Relaxed crystal structures

LaNiAg (Cmcm), relaxed in r2SCAN:
{"group": "Cmcm", "cell": {"a": 3.83, "b": 17.054, "c": 3.904}, "sites": [["La", "4c", 0, 0.102, 0.25], ["Ni", "4c", 0, 0.4584, 0.25], ["Ag", "4c", 0, 0.29, 0.25]]}

ThNiHg (Cmcm), relaxed in r2SCAN:
{"group": "Cmcm", "cell": {"a": 3.696, "b": 16.757, "c": 4.207}, "sites": [["Th", "4c", 0, 0.0918, 0.25], ["Ni", "4c", 0, 0.4558, 0.25], ["Hg", "4c", 0, 0.2935, 0.25]]}

LaNiHg (Cmcm), relaxed in r2SCAN:
{"group": "Cmcm", "cell": {"a": 3.953, "b": 16.975, "c": 4.059}, "sites": [["La", "4c", 0, 0.0981, 0.25], ["Ni", "4c", 0, 0.4598, 0.25], ["Hg", "4c", 0, 0.2963, 0.25]]}

LaPtAg (Cmcm), relaxed in r2SCAN:
{"group": "Cmcm", "cell": {"a": 3.85, "b": 17.679, "c": 4.129}, "sites": [["La", "4c", 0, 0.1047, 0.25], ["Pt", "4c", 0, 0.4456, 0.25], ["Ag", "4c", 0, 0.2843, 0.25]]}

LaPtCd (Cmcm), relaxed in r2SCAN:
{"group": "Cmcm", "cell": {"a": 3.916, "b": 17.865, "c": 4.228}, "sites": [["La", "4c", 0, 0.0957, 0.25], ["Pt", "4c", 0, 0.4434, 0.25], ["Cd", "4c", 0, 0.2874, 0.25]]}

LiLaNi (Cmcm), relaxed in r2SCAN:
{"group": "Cmcm", "cell": {"a": 3.84, "b": 17.662, "c": 3.948}, "sites": [["La", "4c", 0, 0.0927, 0.25], ["Ni", "4c", 0, 0.4581, 0.25], ["Li", "4c", 0, 0.291, 0.25]]}

ThPtAg (Cmcm), relaxed in r2SCAN:
{"group": "Cmcm", "cell": {"a": 3.821, "b": 17.554, "c": 4.078}, "sites": [["Th", "4c", 0, 0.1036, 0.25], ["Pt", "4c", 0, 0.4438, 0.25], ["Ag", "4c", 0, 0.2821, 0.25]]}

LaPtAg (Cmcm), relaxed in PBEsol:
{"group": "Cmcm", "cell": {"a": 3.796, "b": 17.46, "c": 4.076}, "sites": [["La", "4c", 0, 0.1057, 0.25], ["Pt", "4c", 0, 0.446, 0.25], ["Ag", "4c", 0, 0.2843, 0.25]]}

LaNiAg (Cmcm), relaxed in PBEsol:
{"group": "Cmcm", "cell": {"a": 3.764, "b": 16.828, "c": 3.854}, "sites": [["La", "4c", 0, 0.1018, 0.25], ["Ni", "4c", 0, 0.4565, 0.25], ["Ag", "4c", 0, 0.289, 0.25]]}
